Relaxed point defects in Si2ON2 (Cmc21)

Each is one defect in a periodic cell, named by the atoms that it adds and removes. Nearby atoms may have rearranged, and its site needn't be the most stable one. Unless it was free, the lattice is the bulk crystal's, which may come from another functional.

One interstitial K atom (KN32O16Si32, charge -1), loosely relaxed in r2SCAN:
81
Lattice="8.8849 -5.5014 0 -8.8849 -5.5014 0 0 -5.5014 -9.7122" pbc="T T T"
Si -7.332 -10.204 -9.695
Si -1.527 -10.206 -9.695
Si 1.641 -10.176 -9.696
Si 7.27 -10.17 -9.696
O -4.435 -12.553 -9.637
O -0.021 -15.381 -9.47
O 4.456 -12.724 -9.513
O 0.047 -9.89 -9.466
N -2.556 -14.447 -8.974
N 1.986 -11.699 -8.963
N 6.929 -11.695 -8.963
N 2.575 -8.947 -8.975
N 2.469 -14.452 -8.948
N -6.926 -11.714 -8.94
N -1.944 -11.712 -8.939
N -2.437 -8.948 -8.949
O 4.449 -10.478 -7.656
Si -1.504 -11.9 -7.266
Si 1.661 -11.774 -7.279
K -4.432 -11.675 -7.258
Si 3.288 -9.244 -7.334
Si 5.608 -9.247 -7.335
Si -6.042 -9.041 -7.281
Si -2.813 -9.038 -7.283
Si 1.529 -6.4 -7.266
Si -1.637 -6.269 -7.278
O 0.079 -12.057 -7.051
O -4.427 -9.23 -7.073
O -0.054 -6.535 -7.033
N -2.377 -13.135 -6.505
N 2.466 -13.078 -6.505
N -6.858 -10.365 -6.534
N -1.99 -10.358 -6.535
N 2.077 -10.307 -6.518
N 6.82 -10.305 -6.52
N -2.442 -7.573 -6.504
N 2.402 -7.643 -6.509
Si -1.566 -10.197 -4.869
Si 1.609 -10.173 -4.896
Si 2.845 -7.476 -4.879
Si 6.066 -7.472 -4.879
Si -1.587 -4.668 -4.899
Si 1.591 -4.699 -4.871
Si -6.012 -7.427 -4.85
Si -2.851 -7.424 -4.849
O 0.016 -9.885 -4.673
O 4.455 -7.144 -4.706
O 0.009 -4.385 -4.687
O -4.431 -7.128 -4.605
N -1.964 -11.688 -4.09
N 1.96 -11.683 -4.099
N 2.496 -8.953 -4.069
N -6.391 -8.946 -4.109
N -2.47 -8.943 -4.109
N 6.418 -8.948 -4.068
N -1.938 -6.177 -4.099
N 1.985 -6.193 -4.092
Si -2.85 -9.088 -2.439
Si 2.878 -9.102 -2.411
Si -7.315 -6.331 -2.439
Si -1.547 -6.33 -2.439
Si 1.602 -6.339 -2.428
Si 7.306 -6.334 -2.427
Si -2.849 -3.596 -2.411
Si 2.871 -3.59 -2.438
O -0.003 -12.147 -2.2
O -4.431 -9.381 -2.214
O 4.457 -9.42 -2.172
O 0.024 -6.652 -2.202
N -1.951 -10.334 -1.673
N 1.956 -10.343 -1.651
N -6.425 -7.592 -1.694
N -2.443 -7.588 -1.692
N 2.498 -7.593 -1.667
N 6.412 -7.589 -1.666
N -1.927 -4.838 -1.652
N 1.973 -4.837 -1.673
Si -2.846 -7.459 -0.028
Si 2.875 -7.448 -0.001
Si 2.862 -1.961 -0.03
Si -2.847 -1.944 0.001

One interstitial K atom (KN32O16Si32, charge -3), loosely relaxed in r2SCAN:
81
Lattice="8.8849 -5.5014 0 -8.8849 -5.5014 0 0 -5.5014 -9.7122" pbc="T T T"
Si -2.876 -12.894 -9.668
Si 2.859 -12.892 -9.668
Si -1.588 -10.199 -9.71
Si 1.573 -10.195 -9.709
Si -2.831 -7.41 -9.694
Si 2.815 -7.405 -9.692
O -0.011 -15.297 -9.637
O -0.008 -9.884 -9.595
O -4.477 -12.615 -9.486
O 4.46 -12.624 -9.488
N -7.007 -11.669 -8.978
N 6.987 -11.673 -8.981
N -2.48 -8.929 -8.973
N 2.464 -8.924 -8.971
N -2.506 -14.438 -8.945
N 2.481 -14.433 -8.943
N -1.971 -11.666 -8.939
N 1.962 -11.659 -8.937
O -0.012 -7.684 -7.69
Si -5.975 -9.079 -7.262
Si 5.955 -9.082 -7.263
Si -2.775 -9.043 -7.283
Si 2.756 -9.041 -7.28
Si -1.182 -6.472 -7.341
Si 1.159 -6.47 -7.341
K -0.009 -14.421 -7.245
Si -1.19 -11.786 -7.212
Si 1.174 -11.785 -7.216
O -4.38 -9.261 -7.045
O 4.361 -9.26 -7.034
N -2.363 -13.081 -6.563
N 2.345 -13.075 -6.563
N -6.826 -10.363 -6.516
N 6.81 -10.369 -6.521
N -1.888 -10.292 -6.536
N 1.868 -10.293 -6.535
N -2.377 -7.544 -6.535
N 2.354 -7.542 -6.535
O -0.014 -11.98 -5.876
Si -1.532 -10.172 -4.867
Si 1.519 -10.166 -4.865
Si -6.078 -7.406 -4.918
Si -2.87 -7.419 -4.92
Si 2.852 -7.415 -4.921
Si 6.059 -7.408 -4.919
Si -1.63 -4.708 -4.893
Si 1.61 -4.703 -4.891
O -4.471 -7.153 -4.744
O 4.452 -7.148 -4.747
O -0.01 -4.433 -4.708
O -0.008 -9.743 -4.446
N -2.039 -11.634 -4.078
N 2.022 -11.63 -4.078
N -6.461 -8.897 -4.098
N -2.503 -8.915 -4.119
N 2.486 -8.91 -4.117
N 6.436 -8.903 -4.101
N -2.012 -6.178 -4.079
N 1.996 -6.174 -4.078
Si -2.89 -9.05 -2.457
Si 2.872 -9.046 -2.454
Si -7.299 -6.297 -2.444
Si -1.601 -6.323 -2.424
Si 1.582 -6.319 -2.424
Si 7.281 -6.3 -2.444
Si -2.85 -3.551 -2.441
Si 2.831 -3.547 -2.441
O -0.009 -12.076 -2.241
O -4.472 -9.353 -2.233
O 4.452 -9.355 -2.228
O -0.009 -6.628 -2.23
N -2.013 -10.308 -1.685
N 1.991 -10.304 -1.685
N -6.425 -7.556 -1.668
N -2.504 -7.567 -1.653
N 2.486 -7.562 -1.653
N 6.409 -7.561 -1.67
N -1.977 -4.816 -1.681
N 1.958 -4.813 -1.681
Si -7.296 -4.677 -0.024
Si 7.274 -4.68 -0.025

One interstitial K atom (KN32O16Si32, charge -2, atomic moments summing to 0.3 μB), loosely relaxed in r2SCAN:
81
Lattice="8.8849 -5.5014 0 -8.8849 -5.5014 0 0 -5.5014 -9.7122" pbc="T T T"
Si 2.872 -12.947 -9.709
Si -7.321 -10.215 -9.692
Si -1.538 -10.214 -9.693
Si 1.64 -10.173 -9.695
Si 7.272 -10.169 -9.696
Si -2.845 -7.443 -9.709
O -0.01 -15.403 -9.476
O 4.456 -12.738 -9.513
O 0.036 -9.906 -9.478
N -2.527 -14.446 -8.973
N 1.979 -11.702 -8.966
N 6.933 -11.699 -8.966
N 2.55 -8.948 -8.97
N 2.469 -14.453 -8.946
N -6.908 -11.716 -8.936
N -1.957 -11.712 -8.936
N -2.44 -8.948 -8.946
O 4.451 -10.471 -7.724
Si -1.508 -11.9 -7.267
Si 1.663 -11.756 -7.279
K -4.432 -11.67 -7.281
Si 3.35 -9.199 -7.286
Si 5.552 -9.199 -7.297
Si -6.046 -9.036 -7.278
Si -2.812 -9.034 -7.279
Si 1.529 -6.398 -7.267
Si -1.644 -6.249 -7.278
O 0.076 -12.061 -7.06
O -4.429 -9.224 -7.068
O -0.056 -6.54 -7.047
N -2.39 -13.122 -6.506
N 2.465 -13.07 -6.505
N -6.868 -10.356 -6.536
N -1.987 -10.353 -6.536
N 2.069 -10.297 -6.521
N 6.827 -10.292 -6.522
N -2.442 -7.567 -6.506
N 2.408 -7.627 -6.51
Si -1.565 -10.212 -4.866
Si 1.616 -10.172 -4.9
Si 2.881 -7.503 -4.892
Si 6.031 -7.494 -4.888
Si -2.848 -7.427 -4.85
Si -1.594 -4.667 -4.903
Si 1.59 -4.715 -4.867
Si -6.014 -7.43 -4.849
O 0.016 -9.898 -4.67
O 0.008 -4.397 -4.678
O -4.431 -7.144 -4.602
O 4.455 -7.052 -4.626
N -1.957 -11.705 -4.098
N 1.965 -11.684 -4.096
N -6.394 -8.952 -4.111
N -2.466 -8.948 -4.112
N -1.942 -6.178 -4.097
N 1.982 -6.21 -4.101
N 2.469 -8.947 -4.048
N 6.441 -8.943 -4.05
Si -2.844 -9.093 -2.439
Si 2.872 -9.101 -2.408
Si -7.31 -6.338 -2.436
Si -1.551 -6.335 -2.438
Si 1.604 -6.345 -2.439
Si 7.306 -6.342 -2.437
Si -2.847 -3.597 -2.409
Si 2.868 -3.595 -2.438
O 0 -12.149 -2.201
O -4.43 -9.381 -2.223
O 4.455 -9.413 -2.175
O 0.024 -6.649 -2.204
N -1.948 -10.342 -1.678
N -6.432 -7.602 -1.692
N -2.431 -7.598 -1.694
N 2.494 -7.595 -1.661
N 6.415 -7.592 -1.661
N 1.974 -4.845 -1.678
N 1.965 -10.351 -1.646
N -1.939 -4.846 -1.648
Si -2.852 -7.477 -0.022
O -4.432 -7.021 0.001
Si 2.873 -1.979 -0.02

One interstitial K atom (KN32O16Si32, atomic moments summing to 0.5 μB), loosely relaxed in r2SCAN:
81
Lattice="8.8849 -5.5014 0 -8.8849 -5.5014 0 0 -5.5014 -9.7122" pbc="T T T"
Si -7.303 -10.221 -9.708
Si -1.558 -10.22 -9.709
O 0.006 -15.416 -9.463
O 4.454 -12.65 -9.476
O 0.017 -9.911 -9.466
N -2.536 -14.484 -8.994
N 2.499 -14.465 -8.96
N 1.968 -11.716 -8.973
N 6.939 -11.716 -8.973
N -2.475 -8.964 -8.961
N 2.559 -8.984 -8.994
N -6.889 -11.732 -8.946
N -1.97 -11.731 -8.947
Si -1.525 -11.884 -7.285
Si 1.602 -11.795 -7.297
K -4.432 -11.616 -7.336
Si 3.046 -9.097 -7.312
Si 5.866 -9.1 -7.311
Si -6.041 -9.027 -7.283
Si -2.821 -9.028 -7.285
Si 1.548 -6.383 -7.284
Si -1.578 -6.295 -7.298
O 0.035 -12.149 -7.058
O -0.012 -6.649 -7.059
O -4.431 -9.199 -7.034
O 4.456 -9.835 -6.799
N 1.943 -10.291 -6.571
N 6.968 -10.291 -6.571
N -2.426 -13.128 -6.504
N 2.464 -13.058 -6.519
N -6.869 -10.363 -6.544
N -1.994 -10.363 -6.545
N -2.441 -7.558 -6.519
N 2.447 -7.627 -6.503
Si -1.581 -10.202 -4.871
Si 1.574 -10.188 -4.903
Si -6.006 -7.426 -4.86
Si -2.856 -7.426 -4.86
Si -1.549 -4.688 -4.903
Si 1.606 -4.7 -4.869
Si 2.851 -7.481 -4.848
Si 6.057 -7.481 -4.848
O -0.008 -9.884 -4.653
O 4.454 -7.164 -4.704
O 0.032 -4.382 -4.652
O -4.431 -7.11 -4.618
N -1.963 -11.703 -4.102
N 1.945 -11.693 -4.117
N -6.362 -8.955 -4.126
N -2.498 -8.955 -4.127
N 2.484 -8.971 -4.088
N 6.424 -8.971 -4.089
N -1.92 -6.192 -4.118
N 1.987 -6.201 -4.102
Si -2.851 -9.107 -2.452
Si -7.324 -6.352 -2.452
Si -1.537 -6.352 -2.453
Si 2.875 -3.605 -2.45
Si 2.877 -9.127 -2.427
Si 1.604 -6.358 -2.436
Si 7.304 -6.358 -2.436
Si -2.854 -3.625 -2.428
O -0.009 -12.174 -2.207
O -4.43 -9.393 -2.197
O 4.454 -9.448 -2.199
O 0.033 -6.672 -2.206
N -1.946 -10.355 -1.689
N 1.956 -10.364 -1.665
N -6.443 -7.618 -1.705
N -2.418 -7.618 -1.706
N 2.516 -7.609 -1.683
N 6.391 -7.609 -1.683
N -1.934 -4.863 -1.666
N 1.97 -4.854 -1.689
Si -2.854 -7.481 -0.056
Si 2.879 -1.981 -0.055
Si 2.881 -7.455 -0.013
O -4.43 -7.055 -0.02
Si 1.6 -4.705 -0.014
Si 7.308 -4.706 -0.014
Si -2.859 -1.953 -0.014

One interstitial K atom (KN64O32Si64, charge +1), relaxed in r2SCAN:
161
Lattice="-8.8849 0 9.7122 8.8849 0 9.7122 -8.8849 11.0027 0" pbc="T T T"
N -6.391 7.571 0.751
Si -2.944 1.922 2.426
K 0 2.141 2.441
Si -1.611 4.754 2.435
Si -6.037 7.42 2.425
Si -7.282 10.174 2.427
O -4.466 7.116 2.67
O -8.885 9.999 2.658
N -2.045 0.662 3.202
N 2.045 0.662 3.203
N -2.451 3.423 3.176
N -6.955 6.184 3.185
N -6.414 8.92 3.194
Si -6.01 3.584 4.848
Si -1.605 0.803 4.87
Si 1.605 0.803 4.871
Si -2.854 3.585 4.857
Si -7.314 6.325 4.861
Si -1.578 6.353 4.865
Si -11.748 9.068 4.864
Si -6.022 9.068 4.864
O 0 1.139 4.976
O -4.43 3.901 5.069
O -8.884 6.648 5.117
O -4.455 9.414 5.1
N -6.375 2.073 5.601
N -2.479 2.076 5.618
N 2.479 2.076 5.618
N -6.933 4.817 5.616
N -1.935 4.829 5.606
N -6.384 7.563 5.616
N -2.506 7.585 5.617
N -10.821 10.307 5.625
N -6.949 10.307 5.625
Si -6.001 1.926 7.271
Si -2.861 1.929 7.29
Si 2.86 1.929 7.291
Si -7.313 4.672 7.286
Si -1.57 4.68 7.283
Si 1.569 4.68 7.283
Si -11.756 7.421 7.288
Si -6.014 7.421 7.288
Si -2.874 7.428 7.287
Si -10.456 10.167 7.299
Si -7.314 10.167 7.299
Si -1.576 10.168 7.27
O -4.432 1.605 7.524
O 4.431 1.605 7.524
O -8.885 4.345 7.533
O 0 4.346 7.528
O -4.443 7.096 7.537
O -8.885 9.843 7.543
N -6.912 0.673 8.019
N -1.937 0.683 8.037
N 1.937 0.683 8.037
N -6.389 3.427 8.043
N -2.501 3.442 8.037
N 2.501 3.443 8.037
N -10.827 6.182 8.041
N -6.943 6.182 8.041
N -1.938 6.19 8.032
N 1.938 6.19 8.032
N -11.386 8.931 8.045
N -6.383 8.931 8.045
N -2.501 8.936 8.038
Si -7.285 0.801 9.675
Si -1.567 0.829 9.709
Si 1.567 0.829 9.71
Si 7.285 0.8 9.675
Si -11.751 3.579 9.712
Si -6.018 3.58 9.712
Si -2.868 3.583 9.711
Si 2.868 3.584 9.711
Si -10.457 6.341 9.709
Si -7.312 6.341 9.709
Si -1.57 6.333 9.705
Si 1.57 6.333 9.705
Si -14.891 9.072 9.707
Si -11.753 9.084 9.716
Si -6.017 9.084 9.716
Si -2.879 9.072 9.708
O -8.885 1.099 9.86
O 0 1.155 9.959
O -4.447 3.88 9.97
O 4.447 3.88 9.97
O -8.885 6.66 9.96
O 0 6.657 9.955
O -13.324 9.408 9.962
O -4.445 9.408 9.962
N -6.419 2.067 10.483
N -2.481 2.077 10.46
N 2.48 2.078 10.46
N 6.419 2.066 10.483
N -10.831 4.827 10.47
N -6.938 4.827 10.471
N -1.949 4.828 10.463
N 1.949 4.828 10.463
N -11.388 7.574 10.471
N -6.382 7.574 10.471
N -2.493 7.571 10.463
N -15.81 10.318 10.466
N -10.825 10.325 10.465
N -6.945 10.325 10.465
N -1.96 10.318 10.466
Si -5.941 1.922 12.139
Si -2.815 1.936 12.135
Si 2.814 1.937 12.134
Si -1.566 4.682 12.133
Si 1.566 4.682 12.134
Si -7.273 4.755 12.148
Si -2.848 7.42 12.137
Si -11.786 7.458 12.139
Si -5.983 7.458 12.14
Si -10.45 10.178 12.138
Si -7.32 10.178 12.138
Si -1.604 10.174 12.139
O -4.389 1.618 12.381
O 4.389 1.619 12.381
O 0 4.344 12.37
O -8.885 4.569 12.403
O -4.419 7.116 12.382
O -8.885 9.822 12.384
N -1.905 0.693 12.891
N 1.906 0.693 12.891
N -6.433 3.423 12.888
N -2.483 3.443 12.893
N 2.483 3.444 12.893
N -10.884 6.221 12.916
N -6.885 6.221 12.917
N -1.929 6.184 12.897
N -2.47 8.919 12.906
N -11.405 8.959 12.892
N -6.365 8.96 12.892
Si -1.566 0.836 14.571
Si 1.566 0.836 14.571
Si -6.03 3.585 14.569
Si -2.874 3.584 14.56
Si -1.57 6.325 14.574
Si -7.306 6.353 14.577
Si -11.766 9.091 14.567
Si -6.003 9.091 14.567
O 0 1.166 14.845
O -4.455 3.901 14.782
O -8.885 6.675 14.792
O -4.43 9.413 14.812
N -2.51 2.072 15.313
N -6.95 4.829 15.318
N -1.952 4.818 15.327
N -6.379 7.585 15.329
N -2.5 7.562 15.328
N -10.829 10.324 15.313
N -6.941 10.324 15.313
Si -2.884 1.926 16.983
Si -1.572 4.672 16.998
Si -6.011 7.428 16.999
Si -7.309 10.169 16.982
O -4.442 7.096 17.249
O -8.885 9.865 17.236
N -1.973 0.673 17.731
N -6.384 8.937 17.75
N -2.496 3.426 17.755
